Relaxed structures: C2/m Ga2O3(100) on F-43m GaN(110)

3 cells of Ga2O3(100) on 4 of GaN(110), with [010] along [1-10]; the film is strained by +4.6% and +3.2% in the plane and −3.9% along its normal. The learned potential PET-MAD placed the film on the substrate, for up to three pairs of terminations. DFT then relaxed up to 6 Å on each side of the interface, with the rest of the substrate held and the rest of the film rigid, and the same atoms of each slab alone.

The strained slab of C2/m Ga2O3(100) alone (48 Ga and 72 O atoms), relaxed in r2SCAN+rVV10:
120
Lattice="3.1795 0 0 0 17.9861 0 0 0 34.56" pbc="T T F"
O 0.141 1.544 6.824
O 0.141 4.077 6.843
O 0.141 7.54 6.824
O 0.141 10.073 6.842
O 0.141 13.535 6.824
O 0.141 16.068 6.842
Ga 1.731 2.807 7.064
Ga 1.731 8.802 7.064
Ga 1.73 14.798 7.064
Ga 0.141 5.812 7.6
Ga 0.141 11.807 7.599
Ga 0.141 17.803 7.599
O 1.731 5.828 8.591
O 1.731 11.824 8.591
O 1.731 17.819 8.591
O 1.73 2.785 8.933
O 1.731 8.78 8.933
O 1.73 14.776 8.933
Ga 0.141 2.818 9.868
Ga 0.141 8.814 9.868
Ga 0.141 14.809 9.868
Ga 1.73 5.678 10.515
Ga 1.73 11.674 10.515
Ga 1.73 17.669 10.515
O 0.141 4.504 10.603
O 0.141 10.499 10.602
O 0.14 16.495 10.602
O 0.141 1.139 10.694
O 0.141 7.134 10.694
O 0.141 13.13 10.694
O 1.73 5.882 12.459
O 1.73 11.877 12.459
O 1.73 17.872 12.459
Ga 0.141 1.394 12.605
O 1.731 2.586 12.561
Ga 0.141 7.389 12.605
O 1.731 8.581 12.561
Ga 0.141 13.384 12.605
O 1.731 14.576 12.561
Ga 1.73 4.247 13.382
Ga 1.73 10.242 13.382
Ga 1.73 16.238 13.382
O 0.141 4.294 14.356
O 0.141 10.29 14.356
O 0.141 16.285 14.356
O 0.143 1.219 14.498
O 0.143 7.214 14.498
O 0.143 13.209 14.498
Ga 1.733 1.265 15.469
Ga 1.733 7.261 15.469
Ga 1.733 13.256 15.469
Ga 0.141 4.121 16.248
Ga 0.141 10.116 16.248
Ga 0.141 16.111 16.248
O 1.731 2.931 16.284
O 1.731 8.926 16.284
O 1.731 14.922 16.284
O 1.732 5.625 16.392
O 1.732 11.621 16.392
O 1.732 17.616 16.392
O 0.14 4.377 18.166
O 0.14 10.372 18.166
O 0.14 16.368 18.166
O 0.142 1.081 18.268
Ga 1.731 5.884 18.313
O 0.142 7.076 18.268
Ga 1.731 11.88 18.313
O 0.142 13.071 18.268
Ga 1.731 17.875 18.313
Ga 0.141 2.742 19.09
Ga 0.141 8.737 19.09
Ga 0.141 14.733 19.09
O 1.73 2.789 20.063
O 1.73 8.785 20.063
O 1.73 14.78 20.063
O 1.733 5.709 20.206
O 1.733 11.704 20.206
O 1.733 17.7 20.206
Ga 0.143 5.756 21.176
Ga 0.143 11.751 21.176
Ga 0.143 17.746 21.176
O 0.142 1.426 21.991
Ga 1.731 2.616 21.956
O 0.142 7.421 21.991
Ga 1.731 8.611 21.956
O 0.142 13.417 21.991
Ga 1.731 14.607 21.956
O 0.143 4.12 22.1
O 0.143 10.116 22.1
O 0.143 16.111 22.1
O 1.731 2.864 23.866
O 1.731 8.859 23.866
O 1.731 14.854 23.866
O 1.731 5.499 23.955
O 1.731 11.494 23.955
O 1.731 17.489 23.955
Ga 0.141 4.325 24.052
Ga 0.141 10.32 24.052
Ga 0.141 16.315 24.052
Ga 1.732 1.187 24.697
Ga 1.732 7.182 24.697
Ga 1.732 13.178 24.697
O 0.142 1.223 25.631
O 0.142 7.218 25.631
O 0.142 13.214 25.631
O 0.143 4.173 25.978
O 0.143 10.168 25.978
O 0.143 16.164 25.978
Ga 1.733 4.188 26.971
Ga 1.733 10.183 26.971
Ga 1.733 16.178 26.971
Ga 0.141 1.198 27.504
Ga 0.141 7.194 27.504
Ga 0.141 13.189 27.504
O 1.731 5.924 27.732
O 1.731 11.92 27.732
O 1.731 17.915 27.732
O 1.734 2.459 27.752
O 1.734 8.454 27.752
O 1.734 14.45 27.752
